Relaxed crystal structures

Sb2O2(SO3) (Aem2), relaxed in r2SCAN+rVV10:
{"group": "Aem2", "cell": {"a": 11.515, "b": 15.456, "c": 5.283}, "sites": [["Sb", "4c", 0.1342, 0.25, 0], ["Sb", "4c", 0.3792, 0.25, 0.4333], ["Sb", "8d", 0.1033, 0.0881, 0.4395], ["S", "8d", 0.3417, 0.0888, 0.9284], ["O", "4a", 0, 0, 0.2554], ["O", "4c", 0.209, 0.25, 0.3431], ["O", "8d", 0.0215, 0.1613, 0.1572], ["O", "8d", 0.2146, 0.0763, 0.0196], ["O", "8d", 0.3207, 0.1526, 0.7038], ["O", "8d", 0.4, 0.1429, 0.1334]]}

Bi2O2(SO3) (Aem2), relaxed in r2SCAN+rVV10:
{"group": "Aem2", "cell": {"a": 11.175, "b": 16.044, "c": 5.465}, "sites": [["Bi", "4c", 0.1192, 0.25, 0], ["Bi", "4c", 0.3802, 0.25, 0.4512], ["Bi", "8d", 0.1126, 0.0853, 0.4631], ["S", "8d", 0.3476, 0.0912, 0.9442], ["O", "4a", 0, 0, 0.2352], ["O", "4c", 0.2001, 0.25, 0.3768], ["O", "8d", 0.0044, 0.1639, 0.2037], ["O", "8d", 0.2217, 0.0696, 0.041], ["O", "8d", 0.3125, 0.1527, 0.7344], ["O", "8d", 0.4059, 0.1465, 0.1386]]}

Sb2O2(SeO3) (Aem2), relaxed in r2SCAN+rVV10:
{"group": "Aem2", "cell": {"a": 11.505, "b": 15.91, "c": 5.185}, "sites": [["Sb", "4c", 0.1351, 0.25, 0], ["Sb", "4c", 0.3809, 0.25, 0.4823], ["Sb", "8d", 0.106, 0.0867, 0.4502], ["Se", "8d", 0.357, 0.0818, 0.9741], ["O", "4a", 0, 0, 0.2842], ["O", "4c", 0.2213, 0.25, 0.3382], ["O", "8d", 0.0338, 0.1582, 0.1601], ["O", "8d", 0.2235, 0.0534, 0.0896], ["O", "8d", 0.3133, 0.1643, 0.7794], ["O", "8d", 0.4168, 0.132, 0.2295]]}

Bi2O2(SO3) (Pc), relaxed in r2SCAN+rVV10:
{"group": "Pc", "cell": {"a": 8.464, "b": 11.289, "c": 5.427, "beta": 108.42}, "sites": [["Bi", "2a", 0, 0.1094, 0], ["Bi", "2a", 0.3288, 0.1197, 0.6923], ["Bi", "2a", 0.3496, 0.3783, 0.1492], ["Bi", "2a", 0.6563, 0.1131, 0.314], ["S", "2a", 0.0357, 0.345, 0.4798], ["S", "2a", 0.6629, 0.3454, 0.8064], ["O", "2a", 0.0172, 0.2136, 0.5482], ["O", "2a", 0.1031, 0.3339, 0.2472], ["O", "2a", 0.1647, 0.0036, 0.8208], ["O", "2a", 0.1871, 0.3902, 0.7015], ["O", "2a", 0.3575, 0.1984, 0.0882], ["O", "2a", 0.5076, 0.0048, 0.9816], ["O", "2a", 0.5227, 0.3124, 0.5494], ["O", "2a", 0.5721, 0.4064, 0.974], ["O", "2a", 0.7076, 0.2199, 0.9218], ["O", "2a", 0.835, 0.0005, 0.1808]]}
